Relaxed structures: P6/mmm YCu5(0001) on F-43m GaSb(100)

5 cells of YCu5(0001) on 6 of GaSb(100), with [1-100] along [01-1]; the film is strained by +3.8% and −0.1% in the plane and −1.2% along its normal. The learned potential PET-MAD placed the film on the substrate, for up to three pairs of terminations. DFT then relaxed up to 6 Å on each side of the interface, with the rest of the substrate held and the rest of the film rigid, and the same atoms of each slab alone.

The interface (75 Cu, 48 Ga, 48 Sb and 15 Y atoms), relaxed in r2SCAN+rVV10:
186
Lattice="0 8.6404 0 -12.9606 -4.3202 0 0 0 48" pbc="T T F"
Ga -8.632 -0.001 7.151
Ga -12.952 4.32 7.151
Ga -4.312 4.32 7.151
Sb -11.125 0.003 7.271
Sb -6.141 0 7.267
Sb -2.484 0.003 7.271
Sb -10.461 4.32 7.267
Sb -6.805 4.323 7.271
Sb -1.821 4.32 7.267
Ga -10.802 -2.161 8.874
Ga -6.481 -2.16 8.876
Ga -10.801 2.16 8.876
Ga -6.482 2.159 8.874
Ga -2.161 2.16 8.876
Ga -2.162 6.48 8.874
Sb -8.641 -2.15 10.447
Sb -8.64 2.151 10.448
Sb -4.321 2.171 10.447
Sb 0 2.152 10.448
Sb -4.32 6.472 10.448
Sb -0.001 6.491 10.447
Ga -8.64 0 11.967
Ga -4.32 0 11.967
Ga 0 0 11.967
Ga -8.64 4.32 11.967
Ga -4.32 4.32 11.967
Ga 0 4.32 11.967
Sb -10.8 0 13.494
Sb -6.48 0 13.494
Sb -2.16 0 13.494
Sb -10.8 4.32 13.494
Sb -6.48 4.32 13.494
Sb -2.16 4.32 13.494
Ga -10.8 -2.16 15.021
Ga -6.48 -2.16 15.021
Ga -10.8 2.16 15.021
Ga -6.48 2.16 15.021
Ga -2.16 2.16 15.021
Ga -2.16 6.48 15.021
Sb -8.64 -2.16 16.549
Sb -8.64 2.16 16.549
Sb -4.32 2.16 16.549
Sb 0 2.16 16.549
Sb -4.32 6.48 16.549
Sb 0 6.48 16.549
Ga -8.64 0 18.076
Ga -4.32 0 18.076
Ga 0 0 18.076
Ga -8.64 4.32 18.076
Ga -4.32 4.32 18.076
Ga 0 4.32 18.076
Sb -10.8 0 19.604
Sb -6.48 0 19.604
Sb -2.16 0 19.604
Sb -10.8 4.32 19.604
Sb -6.48 4.32 19.604
Sb -2.16 4.32 19.604
Ga -10.8 -2.16 21.131
Ga -6.48 -2.16 21.131
Ga -10.8 2.16 21.131
Ga -6.48 2.16 21.131
Ga -2.16 2.16 21.131
Ga -2.16 6.48 21.131
Sb -8.64 -2.16 22.659
Sb -8.64 2.16 22.659
Sb -4.32 2.16 22.659
Sb 0 2.16 22.659
Sb -4.32 6.48 22.659
Sb 0 6.48 22.659
Ga -8.64 0 24.186
Ga -4.32 0 24.186
Ga 0 0 24.186
Ga -8.64 4.32 24.186
Ga -4.32 4.32 24.186
Ga 0 4.32 24.186
Sb -6.484 -0.061 25.669
Sb -2.156 -0.058 25.67
Sb -10.822 0.001 25.667
Sb -10.779 4.319 25.668
Sb -6.465 4.378 25.805
Sb -2.177 4.38 25.806
Ga -10.807 -2.16 27.165
Ga -6.492 2.097 27.173
Ga -2.157 2.099 27.176
Ga -10.796 2.16 27.17
Ga -6.316 -2.08 27.411
Ga -2.332 6.562 27.41
Sb -12.921 -2.474 28.711
Sb -8.701 -1.837 28.714
Sb -4.327 1.517 28.713
Sb -8.68 1.83 28.708
Sb -12.908 2.478 28.711
Ga -4.322 7.077 28.835
Sb -4.334 4.34 29.816
Ga -12.318 0.01 29.981
Ga -9.31 4.319 29.981
Cu -9.552 0.008 30.733
Cu -12.084 4.33 30.725
Cu -4.333 -0.009 30.85
Cu -10.814 -2.147 30.985
Cu -10.818 2.176 30.984
Cu -5.632 2.171 31.043
Cu -3.045 2.18 31.047
Cu -6.854 4.327 31.012
Cu -1.813 4.331 31.015
Cu -5.651 6.502 30.983
Cu -3.018 6.504 30.986
Cu -8.253 -2.227 31.145
Cu -8.251 2.247 31.134
Cu -0.422 2.246 31.137
Cu -0.418 6.416 31.145
Y -6.954 0.013 32.819
Y -1.718 0.015 32.823
Cu -12.076 -2.961 32.972
Cu -9.555 -1.335 32.976
Cu -4.334 -1.349 32.952
Y -12.128 0.01 33.009
Cu -9.558 1.366 32.971
Cu -4.339 1.354 32.985
Cu -6.908 2.874 33.019
Cu -1.763 2.875 33.02
Cu -12.076 2.984 32.976
Y -9.503 4.335 33.01
Y -4.338 4.33 32.991
Cu -6.896 5.794 33.011
Cu -1.777 5.795 33.012
Cu -10.816 -2.148 34.962
Cu -8.229 -2.129 34.964
Cu -9.538 0.015 34.986
Cu -4.336 0.007 34.99
Cu -10.817 2.174 34.963
Cu -8.234 2.16 34.965
Cu -5.63 2.156 34.971
Cu -3.045 2.158 34.969
Cu -0.441 2.155 34.965
Cu -12.097 4.334 34.987
Cu -6.928 4.334 34.972
Cu -1.745 4.333 34.972
Cu -5.623 6.506 34.958
Cu -3.047 6.508 34.959
Cu -0.442 6.508 34.963
Y -12.113 0.012 36.889
Y -6.929 0.012 36.889
Y -1.745 0.012 36.889
Y -9.521 4.332 36.889
Y -4.337 4.332 36.889
Cu -12.113 -2.88 36.954
Cu -9.521 -1.418 36.954
Cu -4.337 -1.418 36.954
Cu -9.521 1.441 36.954
Cu -4.337 1.441 36.954
Cu -12.113 2.902 36.954
Cu -6.929 2.902 36.954
Cu -1.745 2.902 36.954
Cu -6.929 5.761 36.954
Cu -1.744 5.761 36.954
Cu -10.817 -2.149 38.931
Cu -8.224 -2.148 38.93
Cu -9.521 0.011 38.926
Cu -4.336 0.011 38.926
Cu -10.816 2.172 38.93
Cu -8.225 2.172 38.931
Cu -5.631 2.172 38.93
Cu -3.04 2.172 38.931
Cu -0.447 2.172 38.93
Cu -12.113 4.331 38.926
Cu -6.928 4.331 38.926
Cu -1.744 4.331 38.926
Cu -5.633 6.492 38.931
Cu -3.039 6.492 38.93
Cu -0.448 6.492 38.931
Y -12.116 0.012 40.663
Y -6.932 0.012 40.663
Y -1.748 0.012 40.663
Y -9.524 4.332 40.663
Y -4.34 4.332 40.663
Cu -12.117 -2.903 40.916
Cu -9.521 -1.393 40.917
Cu -4.337 -1.393 40.917
Cu -9.524 1.417 40.916
Cu -4.34 1.417 40.916
Cu -12.113 2.928 40.917
Cu -6.929 2.928 40.917
Cu -1.745 2.928 40.917
Cu -6.932 5.738 40.916
Cu -1.748 5.738 40.916

The strained slab of P6/mmm YCu5(0001) alone (75 Cu and 15 Y atoms), relaxed in r2SCAN+rVV10:
90
Lattice="0 8.6404 0 -12.9606 -4.3202 0 0 0 23.04" pbc="T T F"
Cu -10.82 -2.14 6.61
Cu -8.228 -2.14 6.613
Cu -9.524 0.02 6.582
Cu -4.34 0.02 6.582
Cu -10.82 2.18 6.613
Cu -8.228 2.181 6.611
Cu -5.636 2.18 6.613
Cu -3.043 2.18 6.61
Cu -0.452 2.18 6.613
Cu -12.116 4.34 6.582
Cu -6.932 4.34 6.582
Cu -1.748 4.34 6.582
Cu -5.636 6.501 6.61
Cu -3.044 6.501 6.613
Cu -0.451 6.5 6.611
Y -12.116 0.02 8.385
Y -6.932 0.02 8.385
Y -1.747 0.02 8.385
Y -9.523 4.34 8.385
Y -4.339 4.34 8.384
Cu -12.116 -2.877 8.531
Cu -9.524 -1.403 8.531
Cu -4.34 -1.403 8.531
Cu -9.524 1.444 8.531
Cu -4.34 1.444 8.531
Cu -12.115 2.917 8.531
Cu -6.931 2.917 8.531
Cu -1.747 2.917 8.531
Cu -6.931 5.764 8.531
Cu -1.748 5.764 8.531
Cu -10.819 -2.14 10.489
Cu -8.227 -2.14 10.488
Cu -9.523 0.02 10.5
Cu -4.339 0.02 10.5
Cu -10.819 2.18 10.489
Cu -8.227 2.18 10.489
Cu -5.635 2.18 10.489
Cu -3.043 2.18 10.489
Cu -0.451 2.18 10.488
Cu -12.116 4.341 10.5
Cu -6.931 4.341 10.5
Cu -1.747 4.34 10.5
Cu -5.635 6.5 10.489
Cu -3.043 6.5 10.488
Cu -0.451 6.5 10.489
Y -12.115 0.02 12.405
Y -6.931 0.02 12.405
Y -1.747 0.02 12.405
Y -9.523 4.341 12.405
Y -4.339 4.34 12.405
Cu -12.115 -2.871 12.471
Cu -9.523 -1.409 12.471
Cu -4.339 -1.409 12.471
Cu -9.523 1.449 12.471
Cu -4.338 1.449 12.471
Cu -12.115 2.911 12.471
Cu -6.931 2.911 12.471
Cu -1.746 2.911 12.471
Cu -6.931 5.77 12.471
Cu -1.746 5.77 12.471
Cu -10.819 -2.14 14.448
Cu -8.226 -2.14 14.447
Cu -9.522 0.019 14.443
Cu -4.338 0.019 14.443
Cu -10.818 2.181 14.447
Cu -8.226 2.18 14.448
Cu -5.633 2.181 14.447
Cu -3.042 2.18 14.448
Cu -0.449 2.181 14.447
Cu -12.114 4.34 14.443
Cu -6.93 4.34 14.443
Cu -1.746 4.34 14.443
Cu -5.634 6.501 14.448
Cu -3.041 6.501 14.447
Cu -0.45 6.5 14.448
Y -12.118 0.02 16.18
Y -6.934 0.02 16.18
Y -1.75 0.02 16.18
Y -9.526 4.34 16.18
Y -4.342 4.34 16.18
Cu -12.118 -2.894 16.433
Cu -9.523 -1.384 16.434
Cu -4.339 -1.384 16.434
Cu -9.526 1.426 16.433
Cu -4.342 1.426 16.433
Cu -12.115 2.936 16.434
Cu -6.931 2.936 16.434
Cu -1.747 2.936 16.434
Cu -6.934 5.746 16.433
Cu -1.75 5.746 16.433

The interface (75 Cu, 48 Ga, 48 Sb and 15 Y atoms), relaxed in r2SCAN+rVV10:
186
Lattice="0 8.6404 0 -12.9606 -4.3202 0 0 0 48" pbc="T T F"
Ga -8.632 -0.001 7.066
Ga -12.952 4.32 7.066
Ga -4.312 4.32 7.066
Sb -11.125 0.003 7.186
Sb -6.141 0 7.182
Sb -2.484 0.003 7.186
Sb -10.461 4.32 7.182
Sb -6.805 4.323 7.186
Sb -1.821 4.32 7.182
Ga -10.802 -2.161 8.789
Ga -6.481 -2.16 8.792
Ga -10.801 2.16 8.792
Ga -6.482 2.159 8.789
Ga -2.161 2.16 8.792
Ga -2.162 6.48 8.789
Sb -8.641 -2.15 10.363
Sb -8.64 2.151 10.363
Sb -4.321 2.171 10.363
Sb 0 2.152 10.363
Sb -4.32 6.472 10.363
Sb -0.001 6.491 10.363
Ga -8.64 0 11.882
Ga -4.32 0 11.882
Ga 0 0 11.882
Ga -8.64 4.32 11.882
Ga -4.32 4.32 11.882
Ga 0 4.32 11.882
Sb -10.8 0 13.409
Sb -6.48 0 13.409
Sb -2.16 0 13.409
Sb -10.8 4.32 13.409
Sb -6.48 4.32 13.409
Sb -2.16 4.32 13.409
Ga -10.8 -2.16 14.937
Ga -6.48 -2.16 14.937
Ga -10.8 2.16 14.937
Ga -6.48 2.16 14.937
Ga -2.16 2.16 14.937
Ga -2.16 6.48 14.937
Sb -8.64 -2.16 16.464
Sb -8.64 2.16 16.464
Sb -4.32 2.16 16.464
Sb 0 2.16 16.464
Sb -4.32 6.48 16.464
Sb 0 6.48 16.464
Ga -8.64 0 17.992
Ga -4.32 0 17.992
Ga 0 0 17.992
Ga -8.64 4.32 17.992
Ga -4.32 4.32 17.992
Ga 0 4.32 17.992
Sb -10.8 0 19.519
Sb -6.48 0 19.519
Sb -2.16 0 19.519
Sb -10.8 4.32 19.519
Sb -6.48 4.32 19.519
Sb -2.16 4.32 19.519
Ga -10.8 -2.16 21.047
Ga -6.48 -2.16 21.047
Ga -10.8 2.16 21.047
Ga -6.48 2.16 21.047
Ga -2.16 2.16 21.047
Ga -2.16 6.48 21.047
Sb -8.64 -2.16 22.574
Sb -8.64 2.16 22.574
Sb -4.32 2.16 22.574
Sb 0 2.16 22.574
Sb -4.32 6.48 22.574
Sb 0 6.48 22.574
Ga -8.64 0 24.101
Ga -4.32 0 24.101
Ga 0 0 24.101
Ga -8.64 4.32 24.101
Ga -4.32 4.32 24.101
Ga 0 4.32 24.101
Sb -6.453 -0.08 25.602
Sb -2.188 0.016 25.645
Sb -10.828 0.082 25.601
Sb -6.504 4.236 25.623
Sb -2.133 4.297 25.646
Sb -10.777 4.404 25.62
Ga -10.68 -2.051 27.137
Ga -6.597 2.051 27.144
Ga -10.919 2.247 27.126
Ga -6.367 6.395 27.126
Ga -2.167 6.476 27.171
Ga -2.157 2.156 27.265
Sb -8.478 -1.796 28.684
Sb -8.807 1.805 28.687
Sb -4.289 5.856 28.714
Sb -0.044 7.091 28.714
Sb -12.81 -2.243 28.781
Sb -4.46 2.22 28.786
Ga -3.623 -0.298 29.425
Ga -0.657 4.595 29.431
Ga -8.619 4.324 29.484
Cu -12.484 -3.734 30.988
Cu -4.743 3.728 30.985
Cu -12.35 -0.826 31.139
Cu -7.321 -0.764 31.082
Cu -9.909 0.745 31.077
Cu -4.879 0.81 31.139
Cu -2.014 7.859 31.147
Y -2.137 2.153 31.196
Cu -10.085 3.527 31.206
Cu -7.143 5.098 31.208
Cu -2.256 5.084 31.156
Y -9.872 -2.238 31.438
Y -7.353 2.223 31.421
Y -12.531 2.056 31.698
Y -4.698 6.57 31.707
Cu -12.496 -2.218 33.126
Cu -11.144 -0.093 33.131
Cu -8.614 -0.006 33.112
Cu -0.833 0.033 33.125
Cu -6.086 0.08 33.131
Cu -3.394 0.109 33.126
Cu -4.734 2.203 33.125
Cu -0.872 4.198 33.127
Cu -3.436 4.271 33.129
Cu -7.318 -2.136 33.178
Cu -9.911 2.12 33.175
Cu -11.252 4.307 33.167
Cu -8.613 4.309 33.167
Cu -5.978 4.314 33.169
Cu -2.133 6.474 33.186
Cu -12.513 -3.605 35.148
Cu -12.496 -0.742 35.11
Cu -7.323 -0.713 35.137
Cu -9.906 0.699 35.138
Cu -4.732 0.726 35.11
Y -2.134 2.154 35.149
Cu -9.934 3.577 35.124
Cu -4.717 3.589 35.149
Cu -7.296 5.048 35.124
Cu -2.132 5.028 35.115
Cu -2.136 7.92 35.115
Y -9.903 -2.171 35.199
Y -7.327 2.156 35.195
Y -12.509 2.145 35.293
Y -4.721 6.481 35.296
Cu -12.503 -2.168 37.114
Cu -7.319 -2.168 37.114
Cu -11.207 -0.007 37.121
Cu -8.614 -0.008 37.121
Cu -6.023 -0.006 37.121
Cu -3.43 -0.008 37.121
Cu -0.839 -0.007 37.121
Cu -9.911 2.153 37.114
Cu -4.727 2.153 37.114
Cu -11.206 4.312 37.121
Cu -8.615 4.314 37.121
Cu -6.022 4.313 37.121
Cu -3.431 4.314 37.121
Cu -0.838 4.312 37.121
Cu -2.135 6.473 37.114
Cu -12.503 -3.582 39.08
Cu -12.504 -0.749 39.078
Cu -7.32 -0.75 39.078
Cu -9.911 0.738 39.08
Cu -4.726 0.738 39.08
Cu -9.912 3.571 39.078
Cu -4.728 3.571 39.078
Cu -7.319 5.058 39.08
Cu -2.134 5.058 39.08
Cu -2.136 7.891 39.078
Y -9.913 -2.167 39.152
Y -12.505 2.153 39.152
Y -7.321 2.153 39.152
Y -2.137 2.153 39.152
Y -4.729 6.473 39.152
Cu -12.506 -2.165 41.018
Cu -7.322 -2.165 41.018
Cu -11.21 -0.009 40.978
Cu -8.618 -0.007 40.978
Cu -6.026 -0.009 40.978
Cu -3.434 -0.007 40.978
Cu -0.842 -0.009 40.978
Cu -9.914 2.155 41.018
Cu -4.73 2.155 41.018
Cu -11.21 4.313 40.978
Cu -8.618 4.311 40.978
Cu -6.026 4.313 40.978
Cu -3.434 4.311 40.978
Cu -0.842 4.313 40.978
Cu -2.138 6.476 41.018

The strained slab of P6/mmm YCu5(0001) alone (75 Cu and 15 Y atoms), relaxed in r2SCAN+rVV10:
90
Lattice="0 8.6404 0 -12.9606 -4.3202 0 0 0 23.04" pbc="T T F"
Cu -8.641 -0.745 6.606
Cu -3.456 -0.745 6.607
Cu -11.232 0.735 6.607
Cu -6.046 0.735 6.606
Cu -0.863 0.735 6.607
Cu -11.233 3.575 6.606
Cu -6.046 3.575 6.607
Cu -0.862 3.575 6.607
Cu -8.639 5.056 6.607
Cu -3.457 5.055 6.607
Y -11.231 -2.166 6.809
Y -8.639 2.155 6.808
Y -3.455 2.155 6.808
Y -6.048 6.476 6.809
Y -0.863 6.475 6.808
Cu -8.639 -2.165 8.587
Cu -12.527 -0.005 8.581
Cu -9.936 -0.005 8.575
Cu -7.343 -0.005 8.579
Cu -4.752 -0.005 8.575
Cu -2.159 -0.005 8.581
Cu -11.231 2.155 8.587
Cu -6.047 2.155 8.587
Cu -0.863 2.155 8.587
Cu -12.528 4.314 8.575
Cu -9.935 4.315 8.58
Cu -7.344 4.315 8.575
Cu -4.752 4.315 8.581
Cu -2.16 4.315 8.575
Cu -3.455 6.475 8.587
Y -11.231 -2.166 10.584
Cu -8.645 -0.726 10.56
Cu -3.46 -0.726 10.56
Cu -11.225 0.715 10.56
Cu -6.041 0.715 10.561
Cu -0.857 0.715 10.56
Y -8.639 2.155 10.583
Y -3.455 2.154 10.584
Cu -11.237 3.594 10.56
Cu -6.053 3.594 10.56
Cu -0.869 3.594 10.56
Cu -8.633 5.034 10.56
Cu -3.448 5.035 10.56
Y -6.048 6.475 10.584
Y -0.863 6.475 10.584
Cu -8.639 -2.166 12.532
Cu -12.528 -0.005 12.539
Cu -9.934 -0.007 12.539
Cu -7.343 -0.005 12.539
Cu -4.75 -0.006 12.539
Cu -2.159 -0.005 12.539
Cu -11.231 2.154 12.532
Cu -6.047 2.154 12.532
Cu -0.863 2.154 12.532
Cu -12.526 4.314 12.539
Cu -9.935 4.315 12.539
Cu -7.342 4.314 12.539
Cu -4.751 4.315 12.539
Cu -2.158 4.314 12.539
Cu -3.455 6.474 12.532
Cu -8.64 -0.748 14.496
Cu -3.456 -0.748 14.496
Cu -11.231 0.739 14.497
Cu -6.047 0.739 14.497
Cu -0.863 0.739 14.497
Cu -11.232 3.572 14.496
Cu -6.048 3.572 14.496
Cu -0.864 3.572 14.496
Cu -8.639 5.059 14.497
Cu -3.455 5.059 14.497
Y -11.233 -2.166 14.569
Y -8.641 2.154 14.569
Y -3.457 2.154 14.569
Y -6.049 6.475 14.569
Y -0.865 6.475 14.569
Cu -8.643 -2.164 16.436
Cu -12.531 -0.008 16.395
Cu -9.938 -0.006 16.395
Cu -7.346 -0.008 16.395
Cu -4.754 -0.006 16.395
Cu -2.162 -0.008 16.395
Cu -11.235 2.157 16.436
Cu -6.05 2.156 16.436
Cu -0.866 2.156 16.436
Cu -12.53 4.314 16.395
Cu -9.938 4.313 16.395
Cu -7.346 4.314 16.395
Cu -4.754 4.312 16.395
Cu -2.162 4.314 16.395
Cu -3.458 6.477 16.436

The interface (75 Cu, 48 Ga, 48 Sb and 15 Y atoms), relaxed in r2SCAN+rVV10:
186
Lattice="0 8.6404 0 -12.9606 -4.3202 0 0 0 50.4" pbc="T T F"
Sb -10.89 0.001 7.563
Sb -2.249 0.001 7.563
Sb -6.569 4.321 7.563
Ga -10.796 -1.592 9.548
Ga -6.476 2.728 9.548
Ga -2.156 7.048 9.548
Ga -10.793 1.584 9.551
Ga -2.153 1.584 9.551
Ga -6.473 5.904 9.551
Sb -12.958 -2.162 10.972
Sb -8.636 -2.15 10.968
Sb -12.956 2.17 10.968
Sb -8.637 2.159 10.972
Sb -4.316 2.17 10.968
Sb -4.317 6.479 10.972
Ga -8.618 0.004 12.523
Ga -4.343 0.006 12.512
Ga -12.939 4.324 12.523
Ga -8.663 4.326 12.512
Ga -4.298 4.324 12.523
Ga -0.023 4.326 12.512
Sb -10.8 0 14.052
Sb -6.48 0 14.052
Sb -2.16 0 14.052
Sb -10.8 4.32 14.052
Sb -6.48 4.32 14.052
Sb -2.16 4.32 14.052
Ga -10.8 -2.16 15.58
Ga -6.48 -2.16 15.58
Ga -10.8 2.16 15.58
Ga -6.48 2.16 15.58
Ga -2.16 2.16 15.58
Ga -2.16 6.48 15.58
Sb -8.64 -2.16 17.107
Sb -8.64 2.16 17.107
Sb -4.32 2.16 17.107
Sb 0 2.16 17.107
Sb -4.32 6.48 17.107
Sb 0 6.48 17.107
Ga -8.64 0 18.634
Ga -4.32 0 18.634
Ga 0 0 18.634
Ga -8.64 4.32 18.634
Ga -4.32 4.32 18.634
Ga 0 4.32 18.634
Sb -10.8 0 20.162
Sb -6.48 0 20.162
Sb -2.16 0 20.162
Sb -10.8 4.32 20.162
Sb -6.48 4.32 20.162
Sb -2.16 4.32 20.162
Ga -10.8 -2.16 21.689
Ga -6.48 -2.16 21.689
Ga -10.8 2.16 21.689
Ga -6.48 2.16 21.689
Ga -2.16 2.16 21.689
Ga -2.16 6.48 21.689
Sb -8.64 -2.16 23.217
Sb -8.64 2.16 23.217
Sb -4.32 2.16 23.217
Sb 0 2.16 23.217
Sb -4.32 6.48 23.217
Sb 0 6.48 23.217
Ga -8.64 0 24.744
Ga -4.32 0 24.744
Ga 0 0 24.744
Ga -8.64 4.32 24.744
Ga -4.32 4.32 24.744
Ga 0 4.32 24.744
Sb -10.8 0 26.272
Sb -6.48 0 26.272
Sb -2.16 0 26.272
Sb -10.8 4.32 26.272
Sb -6.48 4.32 26.272
Sb -2.16 4.32 26.272
Ga -10.819 -2.191 27.73
Ga -6.46 -2.129 27.73
Ga -6.518 2.101 27.844
Ga -10.76 2.219 27.845
Ga -2.207 2.184 27.817
Ga -2.113 6.455 27.817
Sb -8.64 -2.164 29.242
Sb -12.939 -2.119 29.272
Sb -4.341 6.434 29.272
Sb -4.357 2.102 29.407
Sb -12.922 2.214 29.406
Sb -8.639 2.155 29.486
Ga -9.776 -0.118 30.901
Ga -12.356 -0.02 30.898
Ga -4.924 4.335 30.899
Ga -7.504 4.426 30.9
Ga -4.128 -0.14 30.959
Ga -0.189 0.134 30.959
Sb -2.159 4.315 31.127
Sb -6.956 -0.267 31.154
Sb -10.322 4.583 31.157
Y -8.642 2.156 32.855
Cu -11.201 0.692 32.967
Y -3.404 2.188 33.05
Cu -0.694 3.495 33.037
Cu -6.081 3.619 32.967
Cu -3.623 5.136 33.037
Y -0.915 6.443 33.05
Cu -8.687 -0.757 33.056
Cu -3.408 -0.698 33.117
Cu -0.91 0.689 33.118
Cu -5.919 0.885 33.114
Cu -11.364 3.429 33.113
Cu -8.589 5.069 33.056
Y -11.218 -2.189 33.413
Y -6.059 6.502 33.408
Cu -9.914 0.027 35.036
Cu -7.343 0.042 35.046
Cu -11.248 2.099 35.046
Cu -6.031 2.212 35.048
Cu -9.936 4.269 35.045
Cu -7.365 4.285 35.037
Cu -2.16 4.315 34.984
Cu -8.639 -2.164 35.051
Cu -12.52 -0.01 35.074
Cu -2.159 -0.004 35.109
Cu -4.718 0.051 35.106
Cu -0.875 2.153 35.052
Cu -12.562 4.26 35.108
Cu -4.76 4.321 35.073
Cu -3.444 6.478 35.051
Cu -8.648 -0.74 37.023
Cu -11.206 0.699 37.04
Cu -6.059 0.734 37.029
Y -8.639 2.156 36.999
Y -3.478 2.155 37.031
Cu -11.22 3.577 37.029
Cu -6.073 3.612 37.04
Cu -0.896 3.583 37.021
Cu -3.423 5.048 37.021
Cu -8.633 5.051 37.024
Y -0.841 6.476 37.031
Y -11.241 -2.175 37.129
Cu -3.451 -0.748 37.053
Cu -0.869 0.739 37.053
Y -6.04 6.486 37.128
Cu -8.64 -2.165 39.01
Cu -12.529 -0.004 39.017
Cu -9.935 -0.005 39.017
Cu -7.344 -0.004 39.017
Cu -4.751 -0.005 39.017
Cu -2.16 -0.004 39.017
Cu -11.232 2.155 39.01
Cu -6.048 2.155 39.01
Cu -0.864 2.155 39.01
Cu -12.527 4.315 39.017
Cu -9.937 4.316 39.017
Cu -7.343 4.315 39.017
Cu -4.752 4.316 39.017
Cu -2.159 4.315 39.017
Cu -3.456 6.476 39.01
Y -11.235 -2.164 41.047
Cu -8.641 -0.747 40.974
Cu -3.457 -0.747 40.974
Cu -11.232 0.741 40.975
Cu -6.048 0.741 40.975
Cu -0.864 0.741 40.975
Y -8.642 2.156 41.047
Y -3.458 2.156 41.047
Cu -11.234 3.574 40.974
Cu -6.049 3.574 40.974
Cu -0.865 3.574 40.974
Cu -8.64 5.061 40.975
Cu -3.456 5.061 40.975
Y -6.05 6.476 41.047
Y -0.866 6.476 41.047
Cu -8.644 -2.162 42.914
Cu -12.532 -0.006 42.873
Cu -9.939 -0.004 42.873
Cu -7.347 -0.006 42.873
Cu -4.755 -0.004 42.873
Cu -2.163 -0.006 42.873
Cu -11.236 2.158 42.914
Cu -6.051 2.158 42.914
Cu -0.867 2.158 42.914
Cu -12.532 4.316 42.873
Cu -9.94 4.314 42.873
Cu -7.347 4.316 42.873
Cu -4.755 4.314 42.873
Cu -2.163 4.316 42.873
Cu -3.459 6.478 42.914
